Relaxed point defects in Ba2InTaO6 (Fm-3m)

Each is one defect in a periodic cell, named by the atoms that it adds and removes. Nearby atoms may have rearranged, and its site needn't be the most stable one. Unless it was free, the lattice is the bulk crystal's, which may come from another functional.

One O vacancy (Ba12In6O35Ta6, charge +2), loosely relaxed in r2SCAN:
59
Lattice="8.3048 4.1524 -4.1524 4.1524 -8.3048 -4.1524 -4.1524 -4.1524 -8.3048" pbc="T T T"
Ba 6.208 -6.214 -14.509
O 6.312 -8.356 -12.517
O 1.997 -8.26 -12.456
In 4.154 -8.323 -12.469
O 8.29 -6.328 -12.474
Ta 4.169 -4.153 -12.452
In 8.292 -4.142 -12.455
O 4.264 -2.115 -12.454
O 4.137 -6.133 -12.445
O 6.14 -4.193 -12.447
O -0.007 -8.307 -10.473
O 4.136 -4.141 -10.457
Ba 2.136 -6.273 -10.44
Ba 6.248 -6.243 -10.404
Ba 2.123 -2.033 -10.426
Ba 2.073 -10.32 -10.306
O 4.15 -8.307 -10.295
O 8.318 -4.143 -10.3
Ba 6.227 -2.133 -10.327
O 4.269 -0.009 -10.346
O -0.191 -4.154 -10.228
O 2.163 -8.268 -8.271
Ta 4.178 -8.294 -8.303
O 4.146 -6.309 -8.302
O -0.201 -6.075 -8.306
O 8.313 -6.143 -8.301
Ta 0.189 -4.155 -8.305
O 2.025 -4.161 -8.296
In 4.21 -4.154 -8.306
O 6.328 -4.151 -8.314
Ta 8.3 -4.152 -8.308
In 12.347 -4.153 -8.307
O 10.284 -4.147 -8.306
O -0.198 -2.234 -8.309
O 8.313 -2.16 -8.319
O 4.14 -2.003 -8.316
Ta 4.169 -0.008 -8.309
O 6.14 -0.009 -8.263
In 8.292 -0.005 -8.319
O -0.197 -4.153 -6.384
O 4.267 -8.295 -6.275
Ba 6.24 -6.161 -6.299
O 8.309 -4.157 -6.317
O 4.132 -0.013 -6.329
Ba 2.115 -6.271 -6.189
O 4.148 -4.161 -6.151
Ba 6.248 -2.057 -6.216
Ba 2.135 -2.021 -6.188
Ba 6.207 2.05 -6.245
O 8.294 0.01 -6.132
O 4.271 -6.185 -4.164
O 2.164 -4.194 -4.193
Ta 4.179 -4.158 -4.165
O 4.144 -2.166 -4.156
O -0.005 -1.986 -4.15
O 1.996 -0.001 -4.195
In 4.154 0.009 -4.139
O 6.312 0.053 -4.109
Ba 2.073 -2.155 -2.14

One O vacancy (Ba12In6O35Ta6, charge +1, atomic moments summing to 0.5 μB), loosely relaxed in r2SCAN:
59
Lattice="8.3048 4.1524 -4.1524 4.1524 -8.3048 -4.1524 -4.1524 -4.1524 -8.3048" pbc="T T T"
Ba 6.238 -6.238 -14.534
O 6.31 -8.352 -12.463
O 1.985 -8.274 -12.468
In 4.154 -8.323 -12.468
O 8.298 -6.321 -12.458
O 4.141 -6.155 -12.45
Ta 4.163 -4.167 -12.456
O 4.167 -2.174 -12.455
O 6.142 -4.185 -12.44
O -0.019 -8.293 -10.474
O 4.147 -4.158 -10.454
Ba 2.116 -6.26 -10.428
Ba 6.247 -6.236 -10.396
Ba 2.143 -2.03 -10.43
Ba 2.069 -10.341 -10.336
O 4.141 -8.309 -10.311
O 8.339 -4.146 -10.298
Ba 6.237 -2.123 -10.337
O 4.17 -0.008 -10.286
O -0.159 -4.154 -10.248
In -0.01 -8.294 -8.304
O 2.148 -8.266 -8.326
Ta 4.158 -8.295 -8.316
O 4.145 -6.302 -8.317
O -0.158 -6.095 -8.306
O 8.334 -6.143 -8.296
In -4.067 -4.153 -8.307
Ta 0.134 -4.154 -8.306
O 1.994 -4.155 -8.302
In 4.204 -4.153 -8.308
O 6.35 -4.156 -8.309
Ta 8.347 -4.153 -8.308
O 10.338 -4.154 -8.303
O -0.162 -2.212 -8.309
O 8.335 -2.163 -8.317
O 4.151 -2.006 -8.299
Ta 4.163 -0.005 -8.293
O 6.142 -0.016 -8.271
O -0.161 -4.152 -6.365
O 4.152 -8.297 -6.333
Ba 6.241 -6.183 -6.278
O 8.33 -4.162 -6.317
O 4.137 -0.007 -6.306
Ba 2.128 -6.278 -6.182
O 4.148 -4.145 -6.159
Ba 6.248 -2.065 -6.225
Ba 2.116 -2.032 -6.2
Ba 6.239 2.074 -6.223
O 8.302 -0.005 -6.139
O 4.155 -6.128 -4.161
In -0.01 -4.156 -4.166
O 2.148 -4.137 -4.197
Ta 4.158 -4.144 -4.166
O 4.137 -2.149 -4.154
O -0.016 -1.986 -4.165
O 1.985 0.011 -4.183
In 4.154 0.008 -4.137
O 6.31 -0.002 -4.112
Ba 2.069 -2.124 -2.119

One Ba vacancy (Ba11In6O36Ta6, charge -2), relaxed in r2SCAN:
59
Lattice="8.3048 4.1524 -4.1524 4.1524 -8.3048 -4.1524 -4.1524 -4.1524 -8.3048" pbc="T T T"
Ba 6.255 -6.225 -14.541
O 6.301 -8.331 -12.453
O 1.981 -8.231 -12.528
O 4.17 -6.146 -12.463
Ta 4.161 -4.155 -12.473
O 6.15 -4.142 -12.463
O 4.143 -2.16 -12.474
In 0.037 -12.423 -12.433
In 4.12 -8.344 -12.424
O 8.228 -6.322 -12.407
O -0.066 -8.238 -10.484
O 4.162 -4.147 -10.478
Ba 2.061 -6.261 -10.372
Ba 6.232 -6.244 -10.38
Ba 2.078 -2.083 -10.369
Ba 6.239 -2.043 -10.399
O 4.217 -8.23 -10.283
O 0.027 -4.182 -10.314
O 8.311 -4.152 -10.303
O 4.091 -0.072 -10.294
O -1.977 -4.232 -8.377
O 0.054 -2.18 -8.389
In 0.037 -8.335 -8.345
Ta 4.135 -8.321 -8.321
O 4.171 -6.301 -8.288
O 0.02 -6.161 -8.323
O 8.323 -6.138 -8.308
O 1.997 -4.175 -8.34
In 4.15 -4.152 -8.307
Ta -0.017 -4.142 -8.294
O 6.32 -4.145 -8.314
Ta 8.314 -4.143 -8.309
O 10.302 -4.145 -8.304
O 8.307 -2.154 -8.315
O 4.138 -1.998 -8.291
Ta 4.169 0.022 -8.333
O 2.175 -8.247 -8.241
O 6.132 -0.059 -8.238
O 4.162 -8.288 -6.301
O 0.06 -4.223 -6.335
O 8.307 -4.146 -6.317
O 4.124 -0.006 -6.313
Ba 6.24 2.091 -6.269
Ba 2.092 -6.219 -6.243
Ba 6.212 -6.243 -6.202
O 4.136 -4.135 -6.155
Ba 2.059 -2.078 -6.236
Ba 6.212 -2.078 -6.232
O 8.316 -0.005 -6.157
O 4.092 -6.132 -4.213
In -0.027 -4.114 -4.196
O 2.15 -4.14 -4.175
O 4.128 -2.155 -4.185
In 4.15 -0.003 -4.158
O 6.32 -0.01 -4.175
Ta 4.167 -4.173 -4.138
O 0.068 -1.975 -4.085
O 1.996 0.039 -4.125
Ba 2.089 -2.069 -2.093

One Ta vacancy (Ba12In6O36Ta5, charge -5), loosely relaxed in r2SCAN:
59
Lattice="8.3048 4.1524 -4.1524 4.1524 -8.3048 -4.1524 -4.1524 -4.1524 -8.3048" pbc="T T T"
Ba 6.235 -6.21 -14.552
O 1.973 -8.292 -12.494
In 4.131 -8.328 -12.533
O 6.326 -8.345 -12.532
O 8.251 -6.343 -12.494
O 4.146 -6.132 -12.5
Ta 4.151 -4.152 -12.46
In 8.209 -4.151 -12.461
O 6.121 -4.163 -12.446
O 4.156 -2.172 -12.419
In 4.172 0.025 -12.387
O -0.053 -8.303 -10.475
O 4.156 -8.311 -10.511
O 4.144 -4.108 -10.48
Ba 2.067 -2.095 -10.368
Ba 6.235 -2.06 -10.402
O 0.051 -4.152 -10.291
O 8.253 -4.121 -10.268
O 4.152 -0.037 -10.297
Ba 2.267 -10.193 -10.22
Ba 2.239 -6.427 -10.183
Ba 6.008 -6.442 -10.169
O -0.012 -2.183 -8.359
O 1.93 -8.314 -8.3
O -0.049 -6.136 -8.304
O 4.155 -6.1 -8.302
O 8.356 -6.113 -8.273
O -1.975 -4.165 -8.275
Ta -0.001 -4.161 -8.316
Ta 8.304 -4.163 -8.318
O 1.973 -4.114 -8.316
In 4.13 -4.078 -8.283
O 6.326 -4.081 -8.269
O 8.301 -2.162 -8.274
O 4.154 -1.989 -8.34
O 6.129 -0.069 -8.345
In 8.324 -0.073 -8.332
Ta 4.151 0.012 -8.296
O 10.281 -4.112 -8.235
Ba 2.267 -6.391 -6.42
Ba 6.035 -6.418 -6.395
Ba 6.447 2.29 -6.445
O 0.004 -4.201 -6.339
O 8.303 -4.116 -6.317
O 4.201 -0.03 -6.346
Ba 6.22 -2.091 -6.213
O 4.145 -8.298 -6.104
O 4.144 -4.103 -6.123
O 8.311 -0.043 -6.135
Ba 1.883 -1.912 -6.041
O -0.005 -2.203 -4.16
O 4.199 -2.168 -4.158
O 2.22 0.01 -4.163
In 4.245 0 -4.154
O 6.333 0.012 -4.168
O 4.163 -6.12 -4.101
O 2.177 -4.19 -4.145
Ta 4.151 -4.143 -4.146
Ba 1.911 -1.873 -2.28

One Ta vacancy (Ba12In6O36Ta5, charge -4, atomic moments summing to 0.9 μB), loosely relaxed in r2SCAN:
59
Lattice="8.3048 4.1524 -4.1524 4.1524 -8.3048 -4.1524 -4.1524 -4.1524 -8.3048" pbc="T T T"
Ba 6.233 -6.217 -14.551
O 1.976 -8.289 -12.487
In 4.131 -8.319 -12.535
O 6.32 -8.332 -12.512
O 8.259 -6.339 -12.49
O 4.147 -6.134 -12.493
Ta 4.151 -4.152 -12.46
In 8.215 -4.15 -12.462
O 6.124 -4.16 -12.448
O 4.155 -2.171 -12.425
In 4.171 0.015 -12.385
O -0.044 -8.312 -10.482
O 4.153 -8.303 -10.493
O 4.144 -4.114 -10.478
Ba 2.069 -2.086 -10.368
Ba 6.234 -2.061 -10.394
O 0.042 -4.143 -10.285
O 8.263 -4.127 -10.273
O 4.144 -0.031 -10.295
Ba 2.251 -10.199 -10.221
Ba 2.214 -6.404 -10.207
Ba 6.044 -6.414 -10.198
O 1.947 -8.31 -8.304
O -0.037 -6.13 -8.293
O 4.153 -6.119 -8.311
O 8.347 -6.117 -8.278
O -1.978 -4.167 -8.281
Ta -0.001 -4.153 -8.308
Ta 8.304 -4.163 -8.319
O 1.977 -4.121 -8.316
In 4.132 -4.078 -8.292
O 6.322 -4.101 -8.283
O 10.287 -4.124 -8.255
O -0.005 -2.171 -8.335
O 8.294 -2.164 -8.28
O 4.161 -1.987 -8.334
In 8.323 -0.074 -8.322
Ta 4.151 0.012 -8.295
O 6.133 -0.05 -8.332
Ba 2.253 -6.391 -6.414
Ba 6.05 -6.408 -6.394
Ba 6.408 2.262 -6.416
O -0.002 -4.176 -6.327
O 8.311 -4.121 -6.32
O 4.191 -0.024 -6.341
Ba 6.221 -2.09 -6.221
O 4.149 -8.307 -6.123
O 4.151 -4.128 -6.135
O 8.311 -0.037 -6.136
Ba 1.897 -1.912 -6.049
Ta 4.151 -4.151 -4.154
O -0.003 -2.184 -4.151
O 4.188 -2.174 -4.169
O 2.202 0.006 -4.158
In 4.24 -0.001 -4.153
O 6.33 0.008 -4.165
O 4.155 -6.133 -4.126
O 2.174 -4.183 -4.146
Ba 1.938 -1.901 -2.254

One In vacancy (Ba12In5O36Ta6, charge -3), loosely relaxed in r2SCAN:
59
Lattice="8.3048 4.1524 -4.1524 4.1524 -8.3048 -4.1524 -4.1524 -4.1524 -8.3048" pbc="T T T"
Ba 6.332 -6.342 -14.643
In 4.153 -8.323 -12.475
O 4.146 -6.195 -12.463
Ta 4.171 -4.183 -12.476
O 6.159 -4.191 -12.455
O 4.164 -2.278 -12.469
O 1.986 -8.282 -12.447
O 6.319 -8.299 -12.439
O 8.31 -6.296 -12.424
Ba 1.974 -10.492 -10.496
O 4.155 -4.189 -10.473
Ba 2.197 -1.959 -10.501
Ba 6.126 -1.96 -10.499
O -0.011 -8.273 -10.449
Ba 2.08 -6.226 -10.385
Ba 6.227 -6.234 -10.378
O 4.165 -8.317 -10.348
O 0.051 -4.151 -10.3
O 8.272 -4.153 -10.305
O 4.17 0.008 -10.179
In 0 -8.301 -8.302
O 2.146 -8.309 -8.349
Ta 4.135 -8.324 -8.337
O 4.145 -6.322 -8.346
O 0.037 -6.152 -8.307
O 8.261 -6.147 -8.303
Ta 0.052 -4.153 -8.304
O 2.052 -4.156 -8.3
In 4.152 -4.154 -8.305
O 6.253 -4.153 -8.313
Ta 8.253 -4.152 -8.306
O 10.164 -4.152 -8.297
O -1.859 -4.146 -8.314
O 0.049 -2.158 -8.31
O 8.261 -2.152 -8.308
O 4.161 -1.984 -8.265
Ta 4.17 0.018 -8.274
O 6.159 0.005 -8.261
O 4.135 -8.315 -6.432
O 0.033 -4.15 -6.306
O 8.252 -4.154 -6.311
O 4.142 0.01 -6.262
Ba 2.077 -2.073 -6.232
Ba 6.227 -2.079 -6.224
O 8.317 -0.038 -6.161
Ba 2.184 -6.347 -6.11
Ba 6.107 -6.344 -6.111
O 4.15 -4.112 -6.137
Ba 6.327 2.18 -6.115
In 0 -4.156 -4.156
O 2.145 -4.117 -4.156
O -0.005 -2.01 -4.184
O 1.987 -0.007 -4.17
O 6.319 -0.025 -4.162
O 4.141 -6.028 -4.145
Ta 4.134 -4.123 -4.134
O 4.159 -2.111 -4.144
In 4.153 0.017 -4.135
Ba 1.971 -1.961 -1.962

One In vacancy (Ba12In5O36Ta6, charge -2, atomic moments summing to 0.9 μB), loosely relaxed in r2SCAN:
59
Lattice="8.3048 4.1524 -4.1524 4.1524 -8.3048 -4.1524 -4.1524 -4.1524 -8.3048" pbc="T T T"
Ba 6.328 -6.342 -14.641
In 4.153 -8.327 -12.479
O 4.143 -6.198 -12.46
Ta 4.17 -4.195 -12.466
O 4.167 -2.276 -12.47
O 1.986 -8.283 -12.45
O 6.32 -8.303 -12.44
O 8.312 -6.305 -12.431
O 6.158 -4.196 -12.448
Ba 1.978 -10.49 -10.494
O -0.015 -8.277 -10.458
O 4.153 -4.187 -10.471
Ba 2.187 -1.966 -10.492
Ba 6.138 -1.968 -10.489
Ba 2.076 -6.226 -10.387
Ba 6.228 -6.235 -10.379
O 4.168 -8.312 -10.35
O 0.039 -4.152 -10.298
O 8.285 -4.159 -10.304
O 4.172 0.01 -10.182
O 2.147 -8.303 -8.357
In 0 -8.305 -8.305
Ta 4.135 -8.314 -8.348
O 4.146 -6.318 -8.342
O 0.025 -6.151 -8.308
O 8.275 -6.146 -8.304
Ta 0.065 -4.153 -8.305
O 2.05 -4.157 -8.296
In 4.153 -4.153 -8.305
O 6.255 -4.152 -8.315
Ta 8.24 -4.153 -8.306
O 10.169 -4.154 -8.297
O -1.864 -4.149 -8.312
O 0.034 -2.16 -8.307
O 8.277 -2.154 -8.304
O 4.16 -1.987 -8.268
Ta 4.17 0.008 -8.263
O 6.158 -0.001 -8.253
O 4.133 -8.315 -6.429
O 8.266 -4.153 -6.313
O 0.02 -4.146 -6.307
O 4.137 0.005 -6.261
Ba 2.077 -2.071 -6.232
Ba 6.229 -2.08 -6.224
O 8.321 -0.03 -6.153
Ba 2.167 -6.339 -6.12
Ba 6.119 -6.341 -6.118
O 4.153 -4.117 -6.14
Ba 6.326 2.183 -6.118
In 0 -4.154 -4.153
O 2.147 -4.111 -4.162
O -0.007 -2 -4.178
O 1.986 -0.002 -4.171
O 6.319 -0.024 -4.161
O 4.139 -6.03 -4.142
Ta 4.135 -4.111 -4.144
O 4.162 -2.108 -4.148
In 4.152 0.021 -4.131
Ba 1.977 -1.961 -1.969

One interstitial O atom (Ba12In6O37Ta6, charge -2), loosely relaxed in r2SCAN:
61
Lattice="8.3048 4.1524 -4.1524 4.1524 -8.3048 -4.1524 -4.1524 -4.1524 -8.3048" pbc="T T T"
Ba 6.145 -6.254 -14.601
O 1.963 -8.285 -12.459
In 4.117 -8.319 -12.479
O 6.28 -8.311 -12.451
O 8.28 -6.325 -12.525
O 4.162 -6.169 -12.543
Ta 4.097 -4.152 -12.473
O 6.116 -4.158 -12.46
In 8.265 -4.168 -12.456
O 4.137 -2.185 -12.44
O -0.015 -8.267 -10.454
Ba 6.116 -6.236 -10.544
O 4.129 -4.205 -10.465
Ba 2.033 -10.39 -10.381
Ba 2.02 -6.2 -10.407
O 4.085 -8.278 -10.319
O 8.259 -4.246 -10.298
O -0.053 -4.11 -10.291
Ba 6.243 -2.118 -10.338
O 4.137 -0.056 -10.28
Ba 2.134 -2.099 -10.245
O 2.12 -8.323 -8.303
Ta 4.139 -8.314 -8.329
O 4.106 -6.347 -8.285
O -0.043 -6.15 -8.314
O 7.116 -6.058 -8.307
Ta 8.261 -4.398 -8.3
O -2.031 -4.155 -8.293
Ta -0.026 -4.16 -8.3
O 1.965 -4.18 -8.329
In 4.18 -4.184 -8.286
In 12.371 -4.174 -8.288
O 6.255 -3.779 -8.286
O 10.289 -3.815 -8.314
O 8.293 -2.171 -8.303
In 8.276 -0.054 -8.317
Ta 4.124 -0.007 -8.293
O 6.105 -0.026 -8.315
O -0.031 -2.174 -8.238
O 4.065 -1.985 -8.228
Ba 6.279 2.07 -6.374
O 4.14 -8.361 -6.323
O 8.28 -4.278 -6.312
O -0.015 -4.184 -6.321
O 4.126 0.063 -6.31
Ba 2.006 -6.271 -6.177
Ba 2.073 -2.071 -6.189
Ba 6.226 -2.08 -6.243
O 8.277 0.042 -6.156
Ba 6.097 -6.239 -6.079
O 4.082 -4.17 -6.121
O -0.09 -2.027 -4.236
O 1.925 -0.206 -4.182
In 4.115 0.317 -4.153
O 5.232 2.231 -4.156
O 4.149 -6.118 -4.09
O 2.132 -4.112 -4.125
Ta 4.116 -4.099 -4.132
O 4.126 -2.137 -4.149
O 6.318 -0.171 -4.128
Ba 2.064 -2.056 -2.089

One interstitial O atom (Ba12In6O37Ta6, charge -1, atomic moments summing to 0.9 μB), loosely relaxed in r2SCAN:
61
Lattice="8.3048 4.1524 -4.1524 4.1524 -8.3048 -4.1524 -4.1524 -4.1524 -8.3048" pbc="T T T"
Ba 6.165 -6.244 -14.583
O 1.959 -8.289 -12.459
In 4.115 -8.316 -12.476
O 8.28 -6.318 -12.519
O 4.156 -6.162 -12.53
In 8.267 -4.159 -12.459
Ta 4.09 -4.15 -12.473
O 6.104 -4.14 -12.462
O 6.281 -8.306 -12.449
O 4.083 -2.177 -12.445
Ba 6.122 -6.231 -10.555
O -0.02 -8.273 -10.457
O 4.122 -4.191 -10.467
Ba 2.039 -10.385 -10.38
Ba 2.033 -6.216 -10.396
Ba 6.221 -2.108 -10.351
O 4.098 -8.272 -10.314
O 8.26 -4.222 -10.301
O -0.052 -4.101 -10.296
O 4.129 -0.053 -10.279
Ba 2.126 -2.097 -10.231
O 2.133 -8.303 -8.301
Ta 4.15 -8.308 -8.325
O 4.163 -6.335 -8.285
O -0.04 -6.148 -8.323
O 7.25 -6.056 -8.304
O 9.254 -6.07 -8.31
Ta 8.265 -4.281 -8.305
O -2.03 -4.162 -8.292
Ta -0.029 -4.164 -8.298
O 1.964 -4.18 -8.327
In 4.159 -4.173 -8.287
In 12.388 -4.169 -8.289
O 10.291 -3.871 -8.315
O 6.253 -3.843 -8.293
O 8.287 -2.182 -8.299
Ta 4.127 -0.004 -8.294
O 6.108 -0.021 -8.314
In 8.276 -0.045 -8.317
O -0.031 -2.173 -8.244
O 4.07 -1.983 -8.228
Ba 6.276 2.075 -6.384
O 4.144 -8.349 -6.321
O 8.279 -4.256 -6.316
O -0.014 -4.193 -6.32
O 4.131 0.073 -6.306
Ba 2.026 -6.262 -6.192
Ba 2.057 -2.078 -6.202
Ba 6.214 -2.083 -6.241
O 8.267 0.034 -6.157
Ba 6.104 -6.243 -6.065
O 4.088 -4.173 -6.123
O 4.123 -2.144 -4.152
O -0.083 -2.018 -4.226
O 1.943 -0.185 -4.178
In 4.121 0.141 -4.153
O 4.147 -6.127 -4.096
O 2.129 -4.128 -4.128
Ta 4.112 -4.119 -4.134
O 6.298 -0.158 -4.131
Ba 2.051 -2.07 -2.081

One interstitial Ba atom (Ba13In6O36Ta6, charge +2), loosely relaxed in r2SCAN:
61
Lattice="8.3048 4.1524 -4.1524 4.1524 -8.3048 -4.1524 -4.1524 -4.1524 -8.3048" pbc="T T T"
Ba 6.247 -6.213 -14.541
Ba 2.079 -10.4 -13.214
O 4.101 -2.174 -12.559
In 4.197 -8.289 -12.474
O 6.322 -8.295 -12.506
O 8.311 -6.33 -12.492
O 4.214 -6.156 -12.494
Ta 4.149 -4.145 -12.499
O 6.155 -4.128 -12.456
In 4.132 -0.072 -12.432
O 1.984 -8.156 -12.28
Ba 6.259 -6.226 -10.743
O -0.079 -8.234 -10.457
O 4.14 -4.113 -10.521
Ba 2.11 -6.234 -10.424
Ba 2.039 -2.104 -10.404
Ba 6.225 -2.098 -10.406
O 4.092 -8.403 -10.324
O -0.138 -4.004 -10.295
O 8.421 -4.028 -10.345
O 4.159 -0.089 -10.288
Ba 2.044 -10.45 -10.084
O 8.49 -6.133 -8.56
O 6.359 -4.015 -8.551
O 4.015 -6.351 -8.541
Ta 4.1 -8.399 -8.383
O 0.108 -6.169 -8.411
O 2.032 -4.189 -8.356
In 4.14 -4.126 -8.372
Ta 8.411 -4.07 -8.401
O 2.159 -8.403 -8.27
In 0.006 -8.292 -8.325
Ta 0.104 -4.255 -8.253
O 10.336 -4.119 -8.279
O 4.129 -2.025 -8.256
Ta 4.162 -0.075 -8.318
O 6.156 -0.039 -8.328
In 8.325 -0.037 -8.302
O 8.387 -2.159 -8.214
O -1.95 -4.334 -8.118
O 0.164 -2.205 -8.118
Ba 6.265 -6.247 -7.607
O 4.333 -8.142 -6.357
O 8.157 -4.352 -6.374
O 4.179 -0.01 -6.355
O 0.098 -4.287 -6.299
Ba 2.085 -2.091 -6.257
Ba 6.257 -2.14 -6.251
Ba 2.194 -6.24 -6.249
O 8.327 -0.027 -6.167
Ba 6.232 2.007 -6.25
O 4.327 -4.337 -6.129
O 1.986 -0.185 -4.381
O 2.159 -4.099 -4.226
O 4.133 -2.156 -4.214
In 4.22 -0.057 -4.211
O 6.328 -0.079 -4.173
Ta 4.08 -4.075 -4.1
O -0.046 -2.038 -4.107
O 4.021 -6.141 -3.921
Ba 2.071 -2.031 -2.065

One interstitial Ba atom (Ba13In6O36Ta6, charge +1, atomic moments summing to 0.8 μB), loosely relaxed in r2SCAN:
61
Lattice="8.3048 4.1524 -4.1524 4.1524 -8.3048 -4.1524 -4.1524 -4.1524 -8.3048" pbc="T T T"
Ba 6.254 -6.22 -14.574
In 4.19 -8.299 -12.461
O 6.316 -8.301 -12.537
O 8.313 -6.342 -12.513
O 4.204 -6.158 -12.534
Ta 4.139 -4.141 -12.503
O 6.156 -4.133 -12.48
O 4.108 -2.175 -12.515
In 4.129 -0.062 -12.428
O 2.005 -8.221 -12.249
Ba 6.267 -6.224 -10.879
O 4.158 -4.152 -10.519
O -0.068 -8.232 -10.443
Ba 2.108 -6.236 -10.41
Ba 2.027 -2.093 -10.411
Ba 6.235 -2.103 -10.42
O 4.194 -8.296 -10.311
O 8.358 -4.078 -10.332
O -0.103 -4.021 -10.264
O 4.171 -0.086 -10.298
Ba 2.079 -10.42 -10.131
O 3.845 -6.321 -8.459
O 8.596 -6.141 -8.524
O 6.343 -3.89 -8.487
Ta 4.132 -8.367 -8.36
O 0.09 -6.164 -8.372
In 4.125 -4.126 -8.353
Ta 8.377 -4.105 -8.371
O 2.141 -8.434 -8.264
In 0.025 -8.293 -8.325
O 2.013 -4.141 -8.341
O 10.342 -4.081 -8.271
O 4.089 -2.024 -8.278
Ta 4.175 -0.078 -8.335
O 6.149 -0.082 -8.325
In 8.326 -0.034 -8.3
Ta 0.091 -4.241 -8.243
O 8.435 -2.151 -8.203
O -1.957 -4.291 -8.125
O 0.099 -2.194 -8.081
Ba 6.234 -6.277 -7.808
O 4.157 -0.009 -6.362
O 4.316 -8.172 -6.32
O 8.156 -4.358 -6.344
O 0.09 -4.287 -6.285
Ba 6.263 -2.148 -6.259
Ba 6.243 2.033 -6.277
Ba 2.176 -6.261 -6.232
Ba 2.086 -2.1 -6.245
O 8.318 0.001 -6.163
O 4.299 -4.288 -6.103
Ba 6.233 -6.247 -5.065
O 2.019 -0.36 -4.299
O 2.175 -4.078 -4.185
O 4.213 -2.164 -4.194
In 4.223 -0.063 -4.202
O 6.333 -0.082 -4.167
Ta 4.101 -4.083 -4.092
O -0.089 -2.059 -4.132
O 4.064 -6.132 -3.939
Ba 2.062 -2.029 -2.078

One interstitial Ta atom (Ba12In6O36Ta7, charge +5), loosely relaxed in r2SCAN:
61
Lattice="8.3048 4.1524 -4.1524 4.1524 -8.3048 -4.1524 -4.1524 -4.1524 -8.3048" pbc="T T T"
Ba 6.262 -6.253 -14.489
O 4.166 -6.169 -12.572
O 6.145 -4.141 -12.551
Ta 4.169 -4.15 -12.455
O 6.365 -8.368 -12.395
In 4.189 -8.307 -12.438
O 8.372 -6.339 -12.411
O 4.153 -2.187 -12.399
In 4.143 -0.067 -12.424
O 1.935 -8.182 -12.326
Ba 6.205 -6.181 -10.837
O 0.002 -8.361 -10.386
Ba 2.124 -6.257 -10.373
O 4.292 -4.275 -10.44
Ba 6.178 -2.092 -10.408
O 4.055 -8.191 -10.258
O 8.222 -3.98 -10.303
Ba 2.102 -2.096 -10.327
O 4.093 -0.02 -10.301
Ba 1.992 -10.375 -10.242
O 8.27 -6.245 -8.817
O -0.011 -6.056 -8.515
O 6.198 0.001 -8.457
O 1.977 -4.185 -8.426
O 10.296 -4.249 -8.411
O 4.265 -2.07 -8.379
Ta 4.073 -8.375 -8.325
In -0.01 -8.247 -8.284
In 4.175 -4.187 -8.288
Ta 8.413 -4.063 -8.35
Ta 4.215 -0.066 -8.344
O 2.198 -8.182 -8.197
O -1.961 -4.133 -8.171
O 0.016 -2.177 -8.181
O 8.258 -2.2 -8.206
In 8.287 -0.002 -8.232
O 4.647 -6.375 -8.097
O 6.409 -4.621 -8.132
Ta 0.012 -4.155 -8.098
Ta 6.692 -6.643 -7.894
O 8.353 -4.37 -6.375
O 4.384 -0.205 -6.386
O 4.326 -8.326 -6.333
O 0.135 -4.286 -6.258
Ba 2.132 -2.098 -6.289
Ba 6.268 2.031 -6.281
Ba 2.163 -6.209 -6.182
Ba 6.299 -2.204 -6.242
O 4.095 -4.13 -6.056
O 8.172 0.045 -6.115
Ba 6.007 -6.028 -5.367
O 2.106 0.062 -4.618
In 4.42 -0.245 -4.354
O 0.056 -1.965 -4.207
O 3.998 -6.157 -4.008
O 2.087 -4.164 -4.042
Ta 4.012 -4.091 -4.004
O 4.007 -2.165 -3.935
O 6.358 -0.013 -3.925
O 3.57 0.638 -2.462
Ba 2.026 -2.047 -1.986

One interstitial Ta atom (Ba12In6O36Ta7, charge +4, atomic moments summing to 0.8 μB), loosely relaxed in r2SCAN:
61
Lattice="8.3048 4.1524 -4.1524 4.1524 -8.3048 -4.1524 -4.1524 -4.1524 -8.3048" pbc="T T T"
Ba 6.264 -6.238 -14.511
O 4.189 -6.161 -12.559
Ta 4.176 -4.144 -12.459
O 6.159 -4.119 -12.541
O 6.357 -8.373 -12.421
In 4.19 -8.302 -12.439
O 8.374 -6.339 -12.437
O 4.14 -2.181 -12.406
In 4.145 -0.067 -12.418
O 1.951 -8.165 -12.345
Ba 6.246 -6.201 -10.878
O 4.278 -4.254 -10.451
O 0.014 -8.347 -10.402
Ba 2.144 -6.265 -10.387
Ba 2.056 -2.105 -10.356
Ba 6.183 -2.116 -10.387
O 4.037 -8.239 -10.275
O 8.257 -3.969 -10.31
O 4.101 -0.031 -10.297
Ba 1.989 -10.375 -10.231
O 8.344 -6.154 -8.696
O 0.012 -6.065 -8.531
O 1.987 -4.195 -8.435
O 10.309 -4.196 -8.379
O 4.249 -2.063 -8.352
O 6.186 -0.015 -8.428
Ta 4.081 -8.402 -8.328
In 0.004 -8.242 -8.295
In 4.164 -4.178 -8.29
Ta 8.419 -4.07 -8.34
Ta 4.21 -0.072 -8.342
O 2.184 -8.192 -8.219
O 4.557 -6.355 -8.168
O 6.375 -4.553 -8.195
O 8.242 -2.188 -8.212
In 8.294 -0.02 -8.226
O -1.943 -4.185 -8.123
Ta 0.038 -4.182 -8.079
O 0.062 -2.201 -8.148
Ta 6.592 -6.571 -7.963
O 8.343 -4.312 -6.355
O 4.312 -0.145 -6.364
O 4.275 -8.335 -6.326
Ba 2.138 -2.084 -6.257
Ba 6.25 2.031 -6.261
Ba 2.2 -6.241 -6.179
O 0.163 -4.317 -6.243
Ba 6.28 -2.192 -6.219
O 4.104 -4.148 -6.072
O 8.206 0.045 -6.117
Ba 6.118 -6.132 -5.301
O 2 -0.035 -4.487
In 4.374 -0.191 -4.306
O -0.013 -2 -4.202
O 3.993 -6.157 -4.015
O 2.105 -4.131 -4.049
Ta 4.044 -4.104 -4.036
O 4.055 -2.173 -3.993
O 6.367 -0.043 -3.988
O 3.573 0.627 -2.509
Ba 2.057 -2.017 -2.024
